Relaxed structures from a DFT study of an interstitial O2 molecule in amorphous In-Ga-Zn oxide (In:Ga:Zn = 3:2:1)

They can include metastable forms and reference structures, such as a clean host or a free molecule. Learned potentials proposed many of the starting structures, and made any amorphous part.

A periodic cell (Ga24In36O104Zn12, net moment 2 μB), relaxed in r2SCAN:
176
Lattice="13.0718 0 0 0 13.0718 0 0 0 13.0718" pbc="T T T"
In 2.097 12.635 0.192
O 8.934 1.573 0.333
O 3.502 2.616 0.284
O 9.476 6.679 0.334
O 2.22 10.541 0.268
O 4.317 12.874 0.319
In 12.591 2.685 0.41
O 10.973 3.912 0.415
Ga 5.951 8.83 0.446
Ga 11.068 5.741 0.515
Zn 9.716 8.575 0.601
O 7.809 9.203 0.651
Zn 9.145 3.464 0.782
O 6.533 6.378 0.828
Ga 4.665 1.442 1.116
Ga 1.064 9.407 1.143
O 11.68 0.961 1.24
Ga 2.333 3.729 1.212
O 3.012 5.516 1.268
Ga 5.462 11.722 1.307
O 7.204 12.3 1.382
O 6.001 3.77 1.597
O 12.666 10.579 1.634
O 1.004 7.642 1.688
O 1.864 0.204 2.177
O 0.582 3.278 2.163
O 11.581 6.045 2.245
O 6.499 2.906 2.306
O 5.634 8.861 2.273
O 8.686 4.2 2.541
O 9.824 9.088 2.519
O 4.253 11.202 2.513
In 7.168 5.677 2.719
O 4.95 1.042 2.894
Ga 11.383 0.711 3.048
O 3.028 3.409 2.968
In 7.648 9.168 3.022
O 1.958 9.793 2.96
O 10.266 12.339 3.038
Zn 8.284 12.722 3.007
Ga 3.978 9.352 3.147
In 11.231 10.43 3.205
In 1.144 11.691 3.314
In 12.575 4.647 3.468
In 3.394 5.619 3.469
O 8.333 7.129 3.485
In 1.427 1.899 3.624
O 11.042 2.494 3.594
O 3.301 7.671 3.643
In 10.49 7.219 3.674
O 8.223 1.449 3.839
Ga 9.261 2.989 3.771
O 5.478 5.173 3.759
In 1.138 7.922 3.819
O 7.583 11.127 3.874
O 12.948 0.515 4.041
O 1.249 5.786 4.123
O 12.138 8.549 4.087
In 4.263 12.367 4.203
In 4.472 2.665 4.313
O 12.62 11.158 4.616
O 3.015 1.264 4.843
O 11.223 5.495 4.83
O 4.413 10.098 4.808
O 0.279 3.277 5.066
O 2.335 11.724 5.142
O 7.25 8.902 5.157
O 3.509 4.515 5.434
O 9.44 3.166 5.647
Ga 7.832 10.645 5.637
Zn 8 7.229 5.667
In 7.625 1.694 5.824
In 11.5 2.491 5.822
O 5.889 2.91 5.772
O 9.888 7.569 5.842
Zn 12.573 9.588 5.867
Zn 2.758 9.883 5.857
Ga 12.642 12.627 5.878
In 1.492 4.801 6.028
In 5.51 5.158 5.967
O 1.292 8.652 5.993
Zn 5.482 9.053 6.002
O 11.002 0.461 6.072
O 7.539 5.469 6.119
O 4.928 12.872 6.138
O 9.577 10.474 6.19
O 5.067 7.189 6.281
O 7.849 12.702 6.324
Ga 11.327 6.438 6.434
In 2.783 0.104 6.638
O 0.752 0.702 6.752
O 13.015 5.766 7.074
O 12.347 11.225 7.132
O 11.914 8.228 7.196
O 6.636 10.496 7.239
In 9.857 12.24 7.249
In 8.748 4.379 7.334
Ga 6.229 12.302 7.271
O 3.873 9.259 7.45
In 9.954 8.889 7.62
O 8 2.464 7.744
O 10.39 5.556 7.827
O 11.891 2.728 7.928
O 1.964 3.981 7.893
Ga 4.175 7.318 7.857
In 0.709 7.699 7.919
O 4.871 5.257 8.123
O 3.087 1.516 8.164
In 0.87 2.191 8.234
In 3.959 3.373 8.349
O 2.501 6.75 8.328
O 8.078 8.123 8.264
O 2.888 11.97 8.426
O 6.52 0.052 8.869
Ga 3.622 10.358 8.896
O 10.293 10.645 8.877
O 9.339 0.234 8.955
In 11.92 4.779 9.026
Ga 12.121 11.134 8.951
Ga 6.975 1.82 9.107
In 6.689 9.305 9.242
O 8.052 4.987 9.34
O 5.196 7.658 9.437
In 10.776 1.566 9.529
O 5.688 3.061 9.483
O 12.163 12.908 9.517
Zn 8.847 6.858 9.614
Ga 2.935 0.293 9.726
O 0.033 6.565 9.67
In 1.864 5.375 9.827
In 6.086 5.685 9.828
O 10.395 7.943 9.808
O 12.961 9.784 9.843
O 5.206 10.678 9.812
Zn 8.051 12.235 9.896
O 10.406 3.579 10.016
O 2.661 9.271 10.003
O 1.296 1.217 10.07
O 0.369 3.753 10.073
O 3.011 3.566 10.453
O 4.425 0.89 10.647
Zn 9.792 9.674 10.572
O 8.002 10.384 10.625
O 7.998 2.116 10.674
Ga 8.736 3.838 10.667
Zn 3.743 8.012 10.882
O 7.445 6.992 11.033
In 12.146 7.994 11.03
Ga 12.992 0.336 11.143
O 2.732 12.072 11.176
Ga 1.504 2.849 11.311
In 1.435 10.31 11.308
In 4.756 2.83 11.45
In 4.987 12.081 11.395
O 2.705 6.387 11.523
O 11.415 1.329 11.619
O 5.403 4.836 11.596
O 7.141 12.716 11.607
O 0.097 11.873 12.121
O 10.796 9.321 12.24
Ga 7.507 1.295 12.311
O 8.31 4.4 12.338
O 12.262 6.308 12.348
O 0.666 8.618 12.337
O 0.964 1.426 12.502
O 4.697 7.987 12.549
Ga 7.87 6.184 12.608
O 1.16 4.095 12.785
In 7.966 11.133 12.798
O 9.962 11.893 12.787
O 5.713 10.618 12.868
Ga 10.422 0.558 13.031
O 5.99 1.996 12.951
In 4.513 5.994 12.996
In 1.179 6.523 13.021
Zn 11.693 10.903 12.996

A periodic cell (Ga24In36O104Zn12, net moment 2 μB), relaxed in HSE06:
176
Lattice="13.0718 0 0 0 13.0718 0 0 0 13.0718" pbc="T T T"
In 2.073 12.637 0.197
O 8.928 1.587 0.274
O 3.478 2.66 0.277
O 9.472 6.669 0.329
O 2.212 10.554 0.271
O 4.291 12.909 0.329
In 12.596 2.694 0.436
O 11 3.929 0.396
Ga 5.92 8.923 0.443
Ga 11.08 5.756 0.498
Zn 9.684 8.573 0.571
O 7.784 9.238 0.637
Zn 9.185 3.465 0.779
O 6.545 6.164 0.863
Ga 4.625 1.488 1.104
Ga 1.058 9.421 1.142
O 11.645 0.988 1.233
Ga 2.321 3.762 1.221
O 3.046 5.522 1.287
Ga 5.456 11.792 1.32
O 7.208 12.309 1.402
O 12.655 10.571 1.626
O 1.019 7.654 1.68
O 6.107 3.392 2.042
O 6.94 2.534 2.071
O 1.829 0.186 2.176
O 0.571 3.283 2.178
O 11.596 6.044 2.228
O 5.631 8.863 2.265
O 9.82 9.067 2.508
O 4.285 11.217 2.535
O 8.741 4.176 2.577
In 7.189 5.599 2.758
O 4.927 1.062 2.876
Ga 11.398 0.684 3.04
O 3.002 3.414 2.975
In 7.645 9.135 3.015
O 1.956 9.804 2.956
O 10.293 12.31 3.027
Zn 8.314 12.684 3.035
Ga 3.978 9.362 3.152
In 11.237 10.403 3.187
In 1.133 11.683 3.331
In 12.587 4.668 3.469
In 3.405 5.632 3.475
O 8.335 7.1 3.464
In 1.408 1.891 3.618
O 11.065 2.448 3.626
In 10.496 7.218 3.645
O 3.295 7.677 3.62
Ga 9.309 2.97 3.814
O 5.476 5.224 3.784
In 1.148 7.918 3.801
O 8.293 1.416 3.893
O 7.628 11.076 3.878
O 12.951 0.498 4.047
O 1.258 5.785 4.116
O 12.145 8.539 4.064
In 4.219 12.402 4.192
In 4.44 2.665 4.3
O 12.602 11.146 4.606
O 2.997 1.261 4.832
O 11.223 5.521 4.794
O 4.393 10.092 4.812
O 0.267 3.271 5.054
O 7.231 8.867 5.147
O 2.325 11.731 5.15
O 3.507 4.51 5.429
Zn 8.02 7.198 5.624
Ga 7.823 10.593 5.639
O 5.902 2.921 5.688
O 9.486 3.155 5.682
In 7.609 1.707 5.823
In 11.527 2.43 5.833
O 9.889 7.576 5.841
Zn 12.598 9.564 5.853
Zn 2.75 9.884 5.87
Ga 12.664 12.582 5.908
In 1.491 4.762 6.001
In 5.499 5.16 5.976
O 1.307 8.612 5.964
Zn 5.457 9.025 5.982
O 11.031 0.408 6.139
O 7.527 5.457 6.127
O 4.905 12.874 6.119
O 9.554 10.476 6.225
O 5.03 7.179 6.3
O 7.828 12.723 6.316
Ga 11.318 6.43 6.412
In 2.78 0.113 6.644
O 0.758 0.712 6.739
O 13.02 5.75 7.021
O 12.527 11.164 7.142
O 11.918 8.208 7.183
O 6.619 10.506 7.215
Ga 6.213 12.309 7.242
In 8.747 4.382 7.335
In 9.784 12.252 7.256
O 3.852 9.268 7.476
In 9.969 8.884 7.627
O 7.943 2.494 7.723
O 10.411 5.523 7.795
In 0.709 7.62 7.844
O 11.917 2.708 7.927
O 1.934 3.983 7.882
Ga 4.169 7.33 7.885
O 4.869 5.263 8.131
O 3.078 1.536 8.159
In 0.881 2.183 8.229
O 8.085 8.176 8.302
In 3.907 3.413 8.381
O 2.501 6.768 8.386
O 2.903 11.992 8.435
O 6.503 0.072 8.834
O 10.331 10.669 8.834
Ga 3.622 10.375 8.916
Ga 12.154 11.143 8.927
O 9.33 0.247 8.961
In 11.916 4.761 9.008
Ga 6.926 1.841 9.083
In 6.684 9.352 9.233
O 8.05 5.008 9.332
O 5.213 7.677 9.443
In 10.794 1.549 9.509
O 5.638 3.064 9.47
O 12.182 12.915 9.502
O 0.003 6.572 9.632
Ga 2.923 0.315 9.728
Zn 8.82 6.908 9.659
In 6.087 5.701 9.83
O 10.394 7.972 9.795
O 5.213 10.714 9.814
In 1.829 5.413 9.871
O 12.942 9.831 9.91
Zn 8.007 12.284 9.907
O 10.389 3.554 9.963
O 1.289 1.247 10.073
O 0.357 3.799 10.091
O 2.702 9.316 10.07
O 2.978 3.596 10.459
Zn 9.805 9.724 10.546
O 4.408 0.908 10.648
O 7.947 2.135 10.642
Ga 8.733 3.831 10.634
O 8.007 10.424 10.618
Zn 3.76 8.011 10.91
In 12.146 8.023 11.008
Ga 12.99 0.349 11.138
O 7.439 6.954 11.072
O 2.715 12.102 11.188
Ga 1.476 2.883 11.323
In 1.428 10.329 11.325
In 4.725 2.855 11.435
In 4.957 12.11 11.401
O 2.685 6.412 11.548
O 11.402 1.316 11.59
O 5.356 4.856 11.564
O 7.11 12.744 11.623
O 0.102 11.908 12.142
O 10.779 9.332 12.226
Ga 7.473 1.343 12.286
O 8.346 4.37 12.317
O 12.262 6.348 12.335
O 0.649 8.641 12.343
O 0.942 1.459 12.499
Ga 7.868 6.128 12.631
O 4.764 7.955 12.558
O 1.144 4.125 12.808
In 7.958 11.174 12.803
O 9.95 11.905 12.789
O 5.95 2.033 12.923
O 5.686 10.678 12.878
Ga 10.412 0.57 13.004
In 4.553 5.978 13.036
In 1.166 6.559 13.016
Zn 11.688 10.906 12.981

A periodic cell (Ga24In36O104Zn12, charge -1, net moment 1 μB), relaxed in r2SCAN:
176
Lattice="13.0718 0 0 0 13.0718 0 0 0 13.0718" pbc="T T T"
In 2.257 12.741 0.231
O 8.967 1.561 0.302
O 3.514 2.534 0.299
O 9.532 6.678 0.279
O 2.152 10.645 0.292
In 12.608 2.653 0.425
O 10.97 3.877 0.415
O 4.435 12.943 0.356
Ga 11.091 5.702 0.523
Ga 5.989 8.72 0.47
Zn 9.733 8.563 0.629
O 6.589 6.606 0.743
O 7.84 9.199 0.662
Zn 9.109 3.459 0.752
O 11.693 0.925 1.235
Ga 4.854 1.546 1.206
Ga 2.362 3.683 1.206
Ga 1.047 9.455 1.162
O 2.97 5.507 1.255
Ga 5.478 11.693 1.316
O 5.824 4.229 1.405
O 7.22 12.275 1.384
O 12.621 10.584 1.619
O 0.979 7.685 1.699
O 5.688 3.157 2.149
O 1.883 0.248 2.209
O 0.58 3.274 2.181
O 11.558 6.022 2.262
O 5.649 8.842 2.296
O 8.595 4.133 2.497
O 9.824 9.063 2.548
O 4.234 11.161 2.489
In 7.09 5.626 2.633
Ga 11.379 0.706 3.047
O 5.009 0.911 2.981
O 3.025 3.42 2.986
In 7.65 9.128 3.032
O 1.93 9.816 2.968
Zn 8.27 12.702 3.011
Ga 3.992 9.34 3.145
O 10.261 12.333 3.058
In 11.232 10.427 3.214
In 1.171 11.727 3.319
In 12.587 4.652 3.478
In 3.375 5.622 3.493
O 8.307 7.056 3.453
O 11.003 2.483 3.574
O 3.271 7.686 3.633
In 1.441 1.93 3.672
Ga 9.208 2.958 3.731
In 10.471 7.197 3.688
O 8.171 1.426 3.825
O 5.456 5.355 3.837
In 1.127 7.951 3.837
O 7.57 11.104 3.875
O 12.948 0.538 4.043
O 1.229 5.816 4.143
O 12.124 8.55 4.099
In 4.319 12.325 4.205
In 4.53 2.636 4.267
O 12.641 11.174 4.604
O 4.427 10.088 4.812
O 3.022 1.328 4.892
O 11.235 5.481 4.853
O 0.266 3.299 5.088
O 2.375 11.744 5.135
O 7.261 8.88 5.159
O 3.473 4.547 5.452
O 9.401 3.173 5.609
Zn 7.99 7.18 5.607
Ga 7.834 10.634 5.636
In 7.6 1.675 5.816
In 11.465 2.526 5.798
O 5.889 2.929 5.77
O 9.873 7.544 5.826
Zn 12.563 9.6 5.861
Zn 2.762 9.897 5.865
Ga 12.641 12.657 5.857
O 10.999 0.488 6.045
In 5.466 5.188 5.984
O 1.277 8.698 6.038
Zn 5.496 9.051 6.023
In 1.474 4.853 6.069
O 7.488 5.487 6.207
O 9.581 10.462 6.178
O 4.951 12.855 6.157
O 5.028 7.217 6.329
O 7.868 12.684 6.324
Ga 11.337 6.439 6.451
In 2.817 0.118 6.637
O 0.774 0.679 6.757
O 12.993 5.766 7.139
O 12.255 11.253 7.099
O 11.893 8.223 7.177
O 6.648 10.475 7.24
In 9.913 12.221 7.233
In 8.738 4.359 7.321
Ga 6.256 12.283 7.284
O 3.858 9.294 7.471
In 9.942 8.883 7.598
O 8.014 2.436 7.734
O 10.362 5.56 7.835
O 11.887 2.721 7.906
O 1.962 3.986 7.915
Ga 4.12 7.358 7.888
O 4.823 5.271 8.147
In 0.663 7.87 8.079
O 3.099 1.52 8.173
In 0.87 2.182 8.224
O 8.093 8.125 8.271
In 3.961 3.373 8.369
O 2.441 6.809 8.358
O 2.896 11.982 8.447
O 6.549 0.044 8.873
O 9.374 0.195 8.94
Ga 3.656 10.384 8.923
O 10.328 10.599 8.899
Ga 12.153 11.097 8.935
In 11.931 4.775 8.999
Ga 6.98 1.817 9.102
O 8.046 4.967 9.328
In 6.701 9.274 9.279
O 12.196 12.894 9.449
In 10.786 1.555 9.511
O 5.703 3.061 9.486
O 5.178 7.669 9.456
Zn 8.887 6.811 9.55
O 0.01 9.653 9.631
Ga 2.966 0.305 9.738
O 0.016 6.548 9.711
In 1.849 5.361 9.822
In 6.089 5.695 9.805
O 10.423 7.895 9.829
O 5.251 10.705 9.81
Zn 8.081 12.211 9.887
O 10.422 3.573 10.006
O 1.307 1.204 10.064
O 0.362 3.723 10.068
O 2.726 9.304 10.062
O 3.015 3.541 10.465
O 4.466 0.89 10.645
O 8.047 2.1 10.642
Zn 9.79 9.615 10.569
O 8.021 10.364 10.628
Ga 8.75 3.834 10.653
Zn 3.742 7.983 10.927
O 7.467 7.027 10.969
Ga 13 0.288 11.11
In 12.149 7.943 11.08
O 2.765 12.101 11.213
Ga 1.502 2.806 11.303
In 1.458 10.329 11.316
In 5.027 12.085 11.42
In 4.767 2.833 11.477
O 2.692 6.358 11.518
O 11.429 1.289 11.592
O 5.395 4.859 11.561
O 7.173 12.698 11.597
O 13.042 11.732 11.911
O 10.801 9.278 12.237
Ga 7.548 1.283 12.275
O 8.316 4.438 12.307
O 0.683 8.639 12.328
O 12.33 6.28 12.408
O 0.959 1.333 12.498
Ga 7.916 6.238 12.55
O 4.597 7.983 12.64
O 1.167 4 12.786
In 7.962 11.107 12.803
O 9.953 11.873 12.79
O 6.078 2.045 12.917
O 5.727 10.572 12.88
Ga 10.44 0.533 13.014
In 4.549 5.952 13.031
Zn 11.668 10.878 12.983
In 1.238 6.549 13.059

A periodic cell (Ga24In36O104Zn12, charge -1, net moment 1 μB), relaxed in HSE06:
176
Lattice="13.0718 0 0 0 13.0718 0 0 0 13.0718" pbc="T T T"
In 2.246 12.75 0.233
O 8.964 1.566 0.271
O 3.515 2.527 0.318
O 9.548 6.665 0.27
O 2.128 10.668 0.288
O 11 3.879 0.416
O 4.42 12.935 0.365
In 12.625 2.647 0.458
Ga 11.115 5.704 0.518
Ga 5.999 8.743 0.466
Zn 9.726 8.554 0.621
O 7.839 9.21 0.646
Zn 9.139 3.457 0.749
O 6.606 6.554 0.764
O 11.671 0.937 1.229
Ga 4.843 1.533 1.22
Ga 2.374 3.694 1.21
O 2.993 5.51 1.249
Ga 1.034 9.483 1.169
Ga 5.475 11.691 1.307
O 5.843 4.175 1.445
O 7.217 12.253 1.397
O 12.591 10.567 1.588
O 0.994 7.712 1.693
O 1.847 0.25 2.202
O 5.706 3.12 2.172
O 0.575 3.287 2.203
O 11.568 6.032 2.257
O 5.674 8.839 2.291
O 8.597 4.113 2.502
O 4.258 11.137 2.496
In 7.104 5.608 2.648
O 9.826 9.066 2.551
Ga 11.385 0.691 3.044
O 4.957 0.885 3
O 3.025 3.432 2.99
In 7.661 9.116 3.038
O 1.922 9.832 2.969
Zn 8.281 12.678 3.027
Ga 4.013 9.323 3.141
O 10.277 12.315 3.066
In 11.256 10.422 3.194
O 8.325 7.047 3.444
In 1.213 11.742 3.351
In 12.606 4.689 3.48
In 3.387 5.624 3.496
O 10.984 2.448 3.588
O 3.267 7.685 3.597
In 1.42 1.945 3.677
Ga 9.203 2.937 3.736
In 10.486 7.211 3.68
O 8.165 1.413 3.837
O 5.465 5.397 3.838
In 1.137 7.96 3.827
O 7.57 11.081 3.891
O 12.944 0.551 4.054
O 1.239 5.83 4.14
O 12.133 8.562 4.085
In 4.377 12.262 4.22
In 4.499 2.609 4.271
O 12.663 11.185 4.585
O 11.248 5.518 4.831
O 4.438 10.058 4.812
O 2.962 1.401 4.936
O 0.237 3.318 5.087
O 2.434 11.756 5.131
O 7.26 8.858 5.159
O 3.465 4.582 5.448
O 9.404 3.171 5.614
Zn 8.012 7.155 5.579
Ga 7.826 10.605 5.646
O 5.889 2.941 5.714
In 7.583 1.687 5.809
In 11.457 2.51 5.791
O 9.878 7.548 5.833
Zn 12.578 9.598 5.851
Zn 2.774 9.89 5.879
Ga 12.642 12.65 5.862
In 5.455 5.187 5.981
O 1.286 8.69 6.022
Zn 5.498 9.017 6.029
O 11.008 0.479 6.072
In 1.472 4.839 6.058
O 4.962 12.871 6.139
O 7.469 5.489 6.227
O 9.56 10.464 6.211
O 4.995 7.202 6.346
O 7.867 12.707 6.323
Ga 11.339 6.438 6.442
In 2.834 0.139 6.63
O 0.787 0.651 6.766
O 13.013 5.786 7.116
O 12.273 11.234 7.082
O 11.892 8.218 7.169
O 6.634 10.489 7.222
In 9.896 12.224 7.231
In 8.726 4.362 7.319
Ga 6.265 12.298 7.271
O 3.856 9.293 7.492
In 9.952 8.882 7.605
O 7.962 2.461 7.718
O 10.386 5.508 7.796
O 11.912 2.704 7.896
O 1.942 3.982 7.912
Ga 4.117 7.352 7.915
In 0.648 7.829 8.053
O 3.1 1.533 8.175
In 0.882 2.167 8.205
O 4.821 5.266 8.164
O 8.1 8.169 8.302
In 3.923 3.397 8.418
O 2.438 6.83 8.419
O 2.928 12.001 8.44
O 6.545 0.063 8.856
O 9.381 0.195 8.934
Ga 3.664 10.398 8.931
O 10.349 10.598 8.889
Ga 12.17 11.086 8.916
In 11.931 4.75 8.98
Ga 6.948 1.837 9.094
O 8.046 4.975 9.328
In 6.696 9.3 9.282
O 12.212 12.887 9.424
In 10.808 1.534 9.489
O 5.67 3.063 9.503
O 5.195 7.67 9.463
Zn 8.855 6.842 9.583
O 0.027 9.645 9.612
Ga 2.962 0.314 9.737
O 13.057 6.536 9.694
In 6.084 5.683 9.821
O 10.423 7.891 9.823
O 5.263 10.728 9.808
In 1.817 5.376 9.853
Zn 8.064 12.24 9.892
O 10.414 3.543 9.967
O 1.3 1.22 10.056
O 0.357 3.749 10.079
O 2.768 9.349 10.112
O 2.996 3.551 10.484
O 8.015 2.109 10.629
Ga 8.755 3.823 10.632
Zn 9.792 9.624 10.552
O 8.022 10.381 10.623
O 4.455 0.894 10.654
Zn 3.751 7.979 10.933
O 7.454 6.994 10.997
Ga 12.995 0.281 11.094
In 12.148 7.944 11.067
O 2.754 12.119 11.217
Ga 1.477 2.807 11.302
In 1.451 10.336 11.316
In 5.012 12.095 11.423
In 4.746 2.831 11.494
O 2.673 6.374 11.528
O 11.416 1.26 11.562
O 5.365 4.856 11.569
O 7.158 12.706 11.607
O 13.024 11.719 11.87
O 10.791 9.267 12.22
Ga 7.533 1.299 12.264
O 8.344 4.422 12.292
O 0.67 8.655 12.317
O 12.354 6.299 12.415
O 0.939 1.321 12.489
Ga 7.927 6.208 12.566
O 4.635 7.967 12.64
O 1.166 3.969 12.803
In 7.957 11.121 12.8
O 9.94 11.879 12.793
O 6.056 2.029 12.918
O 5.721 10.58 12.872
Ga 10.436 0.537 12.994
Zn 11.655 10.871 12.951
In 4.576 5.957 13.053
In 1.247 6.601 13.059

A periodic cell (Ga24In36O104Zn12, charge -2), relaxed in r2SCAN:
176
Lattice="13.0718 0 0 0 13.0718 0 0 0 13.0718" pbc="T T T"
In 1.324 6.565 0.037
In 4.714 5.816 0.179
O 9.003 1.539 0.309
O 3.545 2.484 0.34
O 9.621 6.653 0.258
O 2.114 10.714 0.334
In 2.379 12.802 0.286
O 11.001 3.837 0.422
O 4.535 12.961 0.375
In 12.637 2.603 0.457
Ga 11.159 5.658 0.542
Ga 6.017 8.671 0.505
Zn 9.765 8.53 0.657
O 7.875 9.173 0.683
Zn 9.125 3.439 0.773
O 6.71 6.635 0.782
Ga 5 1.607 1.239
Ga 2.385 3.645 1.239
Ga 1.056 9.472 1.195
O 11.717 0.877 1.259
O 2.929 5.489 1.275
O 5.846 4.315 1.421
Ga 5.522 11.692 1.356
O 7.274 12.238 1.406
O 12.616 10.577 1.633
O 0.982 7.706 1.731
O 5.7 3.107 2.224
O 0.578 3.23 2.216
O 1.951 0.255 2.264
O 11.591 5.988 2.287
O 5.68 8.819 2.331
O 8.68 4.104 2.533
O 4.262 11.139 2.507
O 9.849 9.015 2.577
In 7.1 5.517 2.662
O 5.117 0.823 2.977
O 2.988 3.436 3.044
O 1.946 9.82 2.994
Zn 8.304 12.664 3.039
Ga 11.423 0.668 3.078
In 7.677 9.066 3.056
O 10.297 12.301 3.096
Ga 4.027 9.329 3.175
In 11.252 10.393 3.243
In 1.205 11.731 3.345
In 12.625 4.627 3.505
In 3.389 5.606 3.533
O 8.32 6.986 3.473
O 11.04 2.436 3.61
O 3.288 7.679 3.644
In 1.499 1.928 3.737
In 10.487 7.151 3.706
Ga 9.246 2.91 3.761
O 8.213 1.38 3.86
O 5.47 5.382 3.913
In 1.148 7.949 3.864
O 7.629 11.053 3.893
O 13 0.514 4.065
In 4.652 2.65 4.14
O 12.136 8.527 4.125
O 1.233 5.819 4.176
In 4.336 12.337 4.217
O 12.672 11.153 4.622
O 4.45 10.074 4.844
O 3.142 1.316 4.884
O 11.254 5.441 4.877
O 0.303 3.281 5.126
O 7.291 8.842 5.183
O 2.401 11.742 5.168
O 3.471 4.594 5.509
O 9.429 3.14 5.638
Zn 8.008 7.129 5.608
Ga 7.874 10.595 5.657
In 7.596 1.639 5.833
In 11.496 2.504 5.819
O 5.907 2.908 5.76
O 9.888 7.51 5.844
Zn 12.586 9.581 5.881
Zn 2.787 9.897 5.902
Ga 12.694 12.635 5.881
In 5.468 5.174 6.032
Zn 5.523 9.034 6.049
O 11.049 0.46 6.066
In 1.491 4.86 6.111
O 1.302 8.693 6.057
O 9.621 10.429 6.208
O 4.998 12.81 6.188
O 7.495 5.459 6.254
O 7.907 12.645 6.346
O 5.068 7.214 6.398
Ga 11.349 6.408 6.471
In 2.885 0.125 6.653
O 0.833 0.675 6.757
O 12.297 11.234 7.122
O 12.988 5.721 7.171
O 11.916 8.189 7.183
In 8.752 4.322 7.342
O 6.687 10.433 7.263
Ga 6.298 12.24 7.313
In 9.966 12.191 7.252
O 3.862 9.285 7.517
In 9.977 8.852 7.625
O 8.026 2.399 7.747
O 11.909 2.696 7.921
O 10.364 5.541 7.861
Ga 4.13 7.354 7.938
O 1.972 3.965 7.952
In 0.678 7.89 8.126
O 3.136 1.506 8.199
O 4.833 5.264 8.198
In 0.891 2.154 8.25
O 8.133 8.105 8.305
In 3.975 3.368 8.401
O 2.441 6.797 8.368
O 2.936 11.964 8.477
O 6.588 0.018 8.894
O 10.394 10.566 8.933
O 9.415 0.154 8.958
In 11.951 4.749 9.007
Ga 3.697 10.368 8.977
Ga 12.215 11.08 8.967
Ga 6.991 1.795 9.121
O 8.059 4.939 9.349
In 6.735 9.241 9.315
O 12.248 12.907 9.411
In 10.813 1.53 9.527
O 5.728 3.047 9.507
O 5.2 7.659 9.504
Zn 8.929 6.773 9.559
O 0.1 9.607 9.585
O 0.013 6.522 9.723
Ga 3.012 0.287 9.762
In 1.846 5.338 9.843
O 5.312 10.71 9.823
In 6.109 5.687 9.854
O 10.466 7.859 9.858
Zn 8.116 12.182 9.906
O 10.448 3.547 10.017
O 1.345 1.175 10.086
O 0.368 3.68 10.089
O 2.831 9.296 10.171
O 3.027 3.503 10.482
O 8.098 2.069 10.636
Zn 9.833 9.58 10.591
O 8.065 10.335 10.649
O 4.515 0.874 10.659
Ga 8.777 3.812 10.665
O 7.516 7.008 10.988
Zn 3.778 7.897 11.024
Ga 13.027 0.241 11.114
In 12.19 7.897 11.127
Ga 1.518 2.76 11.319
O 2.809 12.101 11.254
In 1.51 10.325 11.353
In 4.779 2.829 11.499
O 2.654 6.335 11.504
In 5.072 12.07 11.452
O 11.455 1.239 11.604
O 5.37 4.862 11.583
O 7.217 12.67 11.618
O 12.958 11.615 11.749
Ga 7.594 1.265 12.269
O 8.357 4.421 12.317
O 10.832 9.234 12.259
O 0.715 8.648 12.361
O 0.972 1.241 12.518
O 12.42 6.246 12.455
Ga 7.988 6.226 12.569
O 1.188 3.9 12.81
O 4.61 7.857 12.75
In 7.989 11.07 12.825
O 9.977 11.839 12.812
O 6.14 2.062 12.881
O 5.745 10.536 12.917
Ga 10.467 0.497 13.033
Zn 11.69 10.842 12.99
